Relaxed structures from a DFT study of these cases:
- I in place of one N atom in the top plane of the N-terminated ε-TaN(10-11) surface
- I in place of one N atom 2.4 Å below the N-terminated ε-TaN(10-11) surface
- I in place of one N atom 4.8 Å below the N-terminated ε-TaN(10-11) surface

They can include metastable forms, forms that only their symmetry keeps from distorting, and reference structures, such as a clean host or a free molecule. Many lattices were held, and may come from another functional. Learned potentials proposed many of the starting structures, and made any amorphous part.

A slab (1 I, 44 N and 45 Ta atoms), relaxed in rev-vdW-DF2 with the first 33 atoms held:
90
Lattice="9.488 0 0 -3.4012 8.8574 0 0 0 25.2" pbc="T T F"
N 0.359 2.33 5.5
N 5.551 5.282 5.5
N 1.255 8.235 5.5
Ta 6.535 0.306 6.053
Ta 2.239 3.258 6.053
Ta -2.057 6.211 6.053
Ta 0.359 0.523 6.462
N 7.238 2.316 6.462
Ta 5.551 3.475 6.462
N 2.942 5.268 6.462
Ta 1.254 6.428 6.462
N -1.355 8.221 6.462
Ta 3.671 0.74 6.87
Ta -0.625 3.692 6.87
Ta 4.566 6.645 6.87
N 3.864 2.828 7.423
N -0.433 5.78 7.423
N 4.759 8.732 7.423
N 5.551 0.68 7.949
N 1.254 3.633 7.949
N 6.446 6.585 7.949
Ta 7.431 1.608 8.502
Ta 3.134 4.561 8.502
Ta -1.162 7.513 8.502
N 2.942 0.666 8.91
Ta 1.254 1.825 8.91
N -1.355 3.619 8.91
Ta 6.446 4.778 8.91
N 3.837 6.571 8.91
Ta 2.15 7.73 8.91
Ta 4.566 2.043 9.318
Ta 0.27 4.995 9.318
Ta 5.462 7.948 9.318
N -0.429 1.18 9.877
N 4.763 4.131 9.878
N 0.467 7.084 9.878
N 6.447 1.983 10.406
N 2.146 4.933 10.406
N -2.145 7.884 10.404
Ta 4.025 5.864 10.948
Ta 8.33 2.917 10.955
Ta -0.263 8.821 10.95
Ta 6.451 0.178 11.359
N 3.84 1.975 11.368
Ta 2.153 3.129 11.364
N -0.46 4.925 11.376
Ta -2.144 6.081 11.36
N 4.732 7.875 11.358
Ta 0.279 0.395 11.767
Ta 5.466 3.35 11.78
Ta 1.16 6.303 11.778
N 0.47 2.488 12.327
N 5.656 5.435 12.321
N 1.363 8.396 12.319
N 2.165 0.333 12.849
N 3.035 6.241 12.85
N 7.352 3.292 12.857
Ta 4.05 1.273 13.421
Ta -0.263 4.218 13.437
Ta 4.91 7.158 13.395
N 9.047 0.299 13.789
Ta 7.378 1.483 13.81
N 4.742 3.281 13.824
Ta 3.049 4.431 13.815
N 0.427 6.227 13.821
Ta -1.259 7.39 13.828
Ta 1.19 1.674 14.226
Ta 6.36 4.656 14.234
Ta 2.041 7.625 14.228
N 6.517 6.72 14.716
N 5.683 0.863 14.765
N 1.358 3.778 14.773
N 3.08 1.588 15.301
N 3.909 7.515 15.275
N -1.249 4.577 15.364
Ta 5.807 8.511 15.815
Ta 4.975 2.667 15.895
Ta 0.674 5.601 15.889
Ta 8.259 2.676 16.235
Ta 3.896 5.687 16.242
N 0.527 1.537 16.325
N 5.627 4.662 16.301
N 1.291 7.634 16.261
Ta -0.461 8.63 16.251
Ta 6.391 0.152 16.564
Ta 2.1 3.074 16.562
Ta -2.252 6.119 16.569
N 6.585 2.053 17.105
N 2.242 4.995 17.117
I -1.409 7.571 18.833

A slab (1 I, 44 N and 45 Ta atoms), relaxed in rev-vdW-DF2 with the first 33 atoms held:
90
Lattice="9.488 0 0 -3.4012 8.8574 0 0 0 25.2" pbc="T T F"
N 0.359 2.33 5.5
N 5.551 5.282 5.5
N 1.255 8.235 5.5
Ta 6.535 0.306 6.053
Ta 2.239 3.258 6.053
Ta -2.057 6.211 6.053
Ta 0.359 0.523 6.462
N 7.238 2.316 6.462
Ta 5.551 3.475 6.462
N 2.942 5.268 6.462
Ta 1.254 6.428 6.462
N -1.355 8.221 6.462
Ta 3.671 0.74 6.87
Ta -0.625 3.692 6.87
Ta 4.566 6.645 6.87
N 3.864 2.828 7.423
N -0.433 5.78 7.423
N 4.759 8.732 7.423
N 5.551 0.68 7.949
N 1.254 3.633 7.949
N 6.446 6.585 7.949
Ta 7.431 1.608 8.502
Ta 3.134 4.561 8.502
Ta -1.162 7.513 8.502
N 2.942 0.666 8.91
Ta 1.254 1.825 8.91
N -1.355 3.619 8.91
Ta 6.446 4.778 8.91
N 3.837 6.571 8.91
Ta 2.15 7.73 8.91
Ta 4.566 2.043 9.318
Ta 0.27 4.995 9.318
Ta 5.462 7.948 9.318
N -0.428 1.18 9.877
N 4.762 4.13 9.877
N 0.466 7.084 9.878
N 6.446 1.982 10.404
N 2.147 4.932 10.405
N -2.145 7.885 10.405
Ta 4.025 5.864 10.946
Ta 8.329 2.918 10.954
Ta -0.264 8.821 10.952
Ta 6.449 0.178 11.357
N 3.839 1.972 11.374
Ta 2.155 3.128 11.364
N -0.457 4.923 11.374
Ta -2.14 6.08 11.36
N 4.731 7.877 11.359
Ta 0.281 0.4 11.769
Ta 5.464 3.347 11.776
Ta 1.163 6.3 11.777
N 0.472 2.489 12.328
N 5.657 5.437 12.316
N 1.362 8.395 12.323
N 3.041 6.235 12.849
N 2.161 0.336 12.856
N 7.348 3.295 12.851
Ta 4.039 1.262 13.435
Ta -0.26 4.217 13.437
Ta 4.917 7.163 13.394
N 9.042 0.317 13.79
Ta 7.365 1.482 13.796
N 4.74 3.274 13.809
Ta 3.04 4.424 13.817
N 0.435 6.219 13.822
Ta -1.247 7.387 13.814
Ta 1.181 1.689 14.235
Ta 6.355 4.657 14.232
Ta 2.054 7.61 14.228
N 6.521 6.733 14.713
N 5.677 0.844 14.758
N 1.347 3.78 14.77
N 3.083 1.582 15.342
N 3.924 7.51 15.271
N -1.249 4.573 15.357
Ta 5.806 8.513 15.827
Ta 4.978 2.656 15.865
Ta 0.675 5.601 15.903
Ta 8.216 2.681 16.222
Ta 3.891 5.674 16.233
N 0.443 1.59 16.258
N 5.62 4.646 16.294
N 1.322 7.598 16.274
Ta -0.429 8.544 16.267
Ta -2.251 6.106 16.503
Ta 6.412 0.139 16.552
Ta 2.116 3.051 16.61
N 6.546 2.04 17.114
N 2.248 4.975 17.128
I 2.792 1.231 18.751

A slab (1 I, 44 N and 45 Ta atoms), relaxed in rev-vdW-DF2 with the first 33 atoms held:
90
Lattice="9.488 0 0 -3.4012 8.8574 0 0 0 25.2" pbc="T T F"
N 0.359 2.33 5.5
N 5.551 5.282 5.5
N 1.255 8.235 5.5
Ta 6.535 0.306 6.053
Ta 2.239 3.258 6.053
Ta -2.057 6.211 6.053
Ta 0.359 0.523 6.462
N 7.238 2.316 6.462
Ta 5.551 3.475 6.462
N 2.942 5.268 6.462
Ta 1.254 6.428 6.462
N -1.355 8.221 6.462
Ta 3.671 0.74 6.87
Ta -0.625 3.692 6.87
Ta 4.566 6.645 6.87
N 3.864 2.828 7.423
N -0.433 5.78 7.423
N 4.759 8.732 7.423
N 5.551 0.68 7.949
N 1.254 3.633 7.949
N 6.446 6.585 7.949
Ta 7.431 1.608 8.502
Ta 3.134 4.561 8.502
Ta -1.162 7.513 8.502
N 2.942 0.666 8.91
Ta 1.254 1.825 8.91
N -1.355 3.619 8.91
Ta 6.446 4.778 8.91
N 3.837 6.571 8.91
Ta 2.15 7.73 8.91
Ta 4.566 2.043 9.318
Ta 0.27 4.995 9.318
Ta 5.462 7.948 9.318
N -0.429 1.18 9.879
N 4.762 4.132 9.875
N 0.467 7.081 9.878
N 6.447 1.98 10.402
N 2.148 4.932 10.407
N -2.148 7.885 10.404
Ta -0.266 8.817 10.948
Ta 8.33 2.919 10.953
Ta 4.03 5.869 10.952
Ta 6.45 0.174 11.357
N 3.838 1.969 11.362
Ta 2.153 3.131 11.364
N -0.461 4.927 11.375
Ta -2.149 6.081 11.362
N 4.733 7.876 11.372
Ta 0.271 0.397 11.777
Ta 5.466 3.348 11.767
Ta 1.167 6.299 11.78
N 0.467 2.495 12.329
N 5.655 5.439 12.324
N 1.368 8.385 12.32
N 2.15 0.337 12.843
N 7.352 3.297 12.851
N 3.053 6.235 12.855
Ta 4.035 1.252 13.398
Ta -0.271 4.227 13.438
Ta 4.93 7.161 13.435
N 9.036 0.313 13.811
Ta 7.357 1.48 13.801
N 4.741 3.239 13.77
Ta 3.08 4.431 13.808
N 0.429 6.228 13.819
Ta -1.255 7.387 13.81
Ta 1.165 1.707 14.226
Ta 6.345 4.642 14.235
Ta 2.064 7.587 14.239
N 5.664 0.82 14.742
N 1.37 3.813 14.76
N 6.546 6.733 14.785
N 3.05 1.616 15.286
N 3.942 7.47 15.348
N -1.28 4.588 15.354
Ta 4.942 2.634 15.825
Ta 0.682 5.613 15.893
Ta 5.841 8.563 15.882
Ta 8.179 2.713 16.218
Ta -0.426 8.625 16.215
N 0.444 1.69 16.274
Ta 4.014 5.612 16.271
N 1.316 7.603 16.289
Ta 6.368 0.163 16.548
Ta 2.107 3.121 16.538
Ta -2.236 6.068 16.645
N 6.487 2.089 17.075
N 2.293 5.034 17.087
N -2.071 7.97 17.126
I 5.638 5.189 18.75

A slab (1 I, 44 N and 45 Ta atoms), relaxed in rev-vdW-DF2 with the first 33 atoms held:
90
Lattice="9.488 0 0 -3.4012 8.8574 0 0 0 25.2" pbc="T T F"
N 0.359 2.33 5.5
N 5.551 5.282 5.5
N 1.255 8.235 5.5
Ta 6.535 0.306 6.053
Ta 2.239 3.258 6.053
Ta -2.057 6.211 6.053
Ta 0.359 0.523 6.462
N 7.238 2.316 6.462
Ta 5.551 3.475 6.462
N 2.942 5.268 6.462
Ta 1.254 6.428 6.462
N -1.355 8.221 6.462
Ta 3.671 0.74 6.87
Ta -0.625 3.692 6.87
Ta 4.566 6.645 6.87
N 3.864 2.828 7.423
N -0.433 5.78 7.423
N 4.759 8.732 7.423
N 5.551 0.68 7.949
N 1.254 3.633 7.949
N 6.446 6.585 7.949
Ta 7.431 1.608 8.502
Ta 3.134 4.561 8.502
Ta -1.162 7.513 8.502
N 2.942 0.666 8.91
Ta 1.254 1.825 8.91
N -1.355 3.619 8.91
Ta 6.446 4.778 8.91
N 3.837 6.571 8.91
Ta 2.15 7.73 8.91
Ta 4.566 2.043 9.318
Ta 0.27 4.995 9.318
Ta 5.462 7.948 9.318
N -0.427 1.181 9.889
N 4.771 4.132 9.879
N 0.468 7.078 9.875
N 6.444 1.979 10.412
N 2.155 4.908 10.401
N -2.153 7.889 10.414
Ta 4.043 5.852 10.948
Ta -0.254 8.848 10.922
Ta 8.324 2.909 10.964
N 4.714 7.888 11.346
Ta 6.424 0.179 11.372
N 3.849 1.99 11.362
Ta 2.145 3.117 11.374
N -0.462 4.911 11.386
Ta -2.134 6.084 11.378
Ta 0.253 0.41 11.797
Ta 5.464 3.354 11.781
Ta 1.195 6.271 11.759
N 1.328 8.377 12.346
N 0.454 2.493 12.357
N 5.667 5.44 12.373
N 2.166 0.475 12.788
N 3.021 6.207 12.831
N 7.35 3.244 12.864
Ta 4.032 1.287 13.429
Ta 4.747 7.233 13.366
Ta -0.278 4.195 13.482
Ta -0.825 7.532 13.555
N 4.681 3.229 13.834
Ta 3.032 4.419 13.838
N 0.568 6.126 13.834
N 8.993 0.329 13.902
Ta 7.327 1.458 13.865
Ta 1.13 1.68 14.284
Ta 6.322 4.404 14.305
Ta 2.069 7.593 14.266
N 5.619 0.825 14.811
N 1.355 3.759 14.808
I 6.763 6.83 14.897
N 2.988 1.56 15.341
N -1.255 4.487 15.419
N 3.901 7.522 15.375
Ta 4.867 2.6 15.974
Ta 0.635 5.55 15.963
Ta 5.656 8.723 16.203
Ta 3.884 5.645 16.278
N 1.3 7.548 16.329
Ta -0.435 8.562 16.29
N 0.412 1.721 16.437
Ta 8.091 2.7 16.366
N 5.602 4.569 16.377
Ta 6.288 0.13 16.642
Ta 2.076 3.078 16.619
Ta -2.084 5.823 17.114
N 6.405 2.026 17.226
N 2.23 4.982 17.168
N -1.995 7.825 17.352

A slab (1 I, 44 N and 45 Ta atoms), relaxed in rev-vdW-DF2 with the first 33 atoms held:
90
Lattice="9.488 0 0 -3.4012 8.8574 0 0 0 25.2" pbc="T T F"
N 0.359 2.33 5.5
N 5.551 5.282 5.5
N 1.255 8.235 5.5
Ta 6.535 0.306 6.053
Ta 2.239 3.258 6.053
Ta -2.057 6.211 6.053
Ta 0.359 0.523 6.462
N 7.238 2.316 6.462
Ta 5.551 3.475 6.462
N 2.942 5.268 6.462
Ta 1.254 6.428 6.462
N -1.355 8.221 6.462
Ta 3.671 0.74 6.87
Ta -0.625 3.692 6.87
Ta 4.566 6.645 6.87
N 3.864 2.828 7.423
N -0.433 5.78 7.423
N 4.759 8.732 7.423
N 5.551 0.68 7.949
N 1.254 3.633 7.949
N 6.446 6.585 7.949
Ta 7.431 1.608 8.502
Ta 3.134 4.561 8.502
Ta -1.162 7.513 8.502
N 2.942 0.666 8.91
Ta 1.254 1.825 8.91
N -1.355 3.619 8.91
Ta 6.446 4.778 8.91
N 3.837 6.571 8.91
Ta 2.15 7.73 8.91
Ta 4.566 2.043 9.318
Ta 0.27 4.995 9.318
Ta 5.462 7.948 9.318
N -0.426 1.178 9.878
N 4.76 4.13 9.875
N 0.467 7.086 9.876
N 6.45 1.977 10.403
N 2.146 4.938 10.406
N -2.147 7.881 10.409
Ta 8.335 2.916 10.948
Ta 4.027 5.868 10.945
Ta -0.265 8.819 10.956
Ta 6.46 0.173 11.358
N 3.84 1.97 11.366
Ta 2.159 3.132 11.36
N -0.464 4.934 11.364
Ta -2.16 6.081 11.38
N 4.741 7.874 11.367
Ta 0.281 0.391 11.78
Ta 5.466 3.348 11.768
Ta 1.161 6.314 11.778
N 0.475 2.49 12.321
N 5.627 5.419 12.294
N 1.372 8.402 12.321
N 7.36 3.279 12.833
N 3.044 6.261 12.849
N 2.162 0.313 12.87
Ta 4.039 1.272 13.419
Ta -0.263 4.237 13.408
Ta 4.946 7.157 13.42
N 9.067 0.293 13.815
Ta 7.374 1.477 13.813
N 4.75 3.278 13.807
Ta 3.073 4.454 13.797
N 0.402 6.271 13.809
Ta -1.331 7.366 13.862
Ta 1.171 1.708 14.227
Ta 6.39 4.665 14.182
Ta 2.062 7.631 14.233
N 1.381 3.823 14.741
N 5.654 0.862 14.754
N 3.057 1.625 15.296
N -1.227 4.598 15.277
N 4 7.555 15.308
Ta 4.982 2.673 15.871
Ta 0.69 5.613 15.877
Ta 5.879 8.584 15.889
Ta 8.199 2.744 16.206
N 5.703 4.681 16.231
Ta 3.952 5.687 16.244
N 1.3 7.601 16.242
Ta -0.433 8.622 16.2
N 0.466 1.725 16.295
Ta 2.11 3.119 16.545
Ta -2.202 6.083 16.542
Ta 6.416 0.147 16.597
N 6.554 2.061 17.1
N 2.232 4.999 17.098
N -2.059 7.947 17.157
I 3.914 7.413 18.756

A slab (1 I, 44 N and 45 Ta atoms), relaxed in rev-vdW-DF2 with the first 33 atoms held:
90
Lattice="9.488 0 0 -3.4012 8.8574 0 0 0 25.2" pbc="T T F"
N 0.359 2.33 5.5
N 5.551 5.282 5.5
N 1.255 8.235 5.5
Ta 6.535 0.306 6.053
Ta 2.239 3.258 6.053
Ta -2.057 6.211 6.053
Ta 0.359 0.523 6.462
N 7.238 2.316 6.462
Ta 5.551 3.475 6.462
N 2.942 5.268 6.462
Ta 1.254 6.428 6.462
N -1.355 8.221 6.462
Ta 3.671 0.74 6.87
Ta -0.625 3.692 6.87
Ta 4.566 6.645 6.87
N 3.864 2.828 7.423
N -0.433 5.78 7.423
N 4.759 8.732 7.423
N 5.551 0.68 7.949
N 1.254 3.633 7.949
N 6.446 6.585 7.949
Ta 7.431 1.608 8.502
Ta 3.134 4.561 8.502
Ta -1.162 7.513 8.502
N 2.942 0.666 8.91
Ta 1.254 1.825 8.91
N -1.355 3.619 8.91
Ta 6.446 4.778 8.91
N 3.837 6.571 8.91
Ta 2.15 7.73 8.91
Ta 4.566 2.043 9.318
Ta 0.27 4.995 9.318
Ta 5.462 7.948 9.318
N -0.425 1.173 9.914
N 4.737 4.12 9.927
N 0.462 7.096 9.894
N 6.409 1.953 10.396
N 2.164 5.095 10.353
N -2.145 7.838 10.411
Ta 8.146 2.977 10.907
Ta 4.043 5.9 10.973
Ta -0.27 8.795 11.002
Ta 2.647 3.315 11.098
Ta 6.429 0.174 11.407
N 3.982 1.872 11.422
N -0.492 4.947 11.409
Ta -2.169 6.058 11.41
N 4.677 7.835 11.407
Ta 0.237 0.136 11.849
Ta 1.138 6.306 11.827
Ta 5.485 3.332 11.851
I 0.726 2.573 12.346
N 5.627 5.42 12.398
N 1.359 8.371 12.386
N 3.007 6.212 12.924
N 2.158 0.264 12.953
N 7.314 3.299 12.951
Ta 4.014 1.226 13.52
Ta 4.873 7.121 13.521
Ta -0.447 4.397 13.658
N 9.009 0.232 13.928
Ta 7.35 1.455 13.899
N 4.684 3.238 13.909
Ta 3.016 4.416 13.925
N 0.428 6.254 13.929
Ta -1.285 7.361 13.937
Ta 6.277 4.632 14.347
Ta 2.031 7.596 14.316
Ta 1.163 1.491 14.614
N 5.648 0.828 14.847
N 1.322 3.767 14.914
N 6.497 6.706 14.893
N 3.883 7.478 15.386
N 3.062 1.558 15.491
N -1.329 4.55 15.52
Ta 4.91 2.618 16.013
Ta 0.641 5.599 16.043
Ta 5.767 8.481 16.058
Ta 3.848 5.654 16.344
Ta 8.144 2.659 16.37
N 5.561 4.599 16.409
N 1.311 7.572 16.4
Ta -0.468 8.541 16.393
N 0.402 1.66 16.573
Ta 6.343 0.112 16.66
Ta 2.072 3.1 16.727
Ta -2.305 6.012 16.716
N 6.481 2.013 17.239
N 2.195 5.001 17.269
N -2.133 7.9 17.29
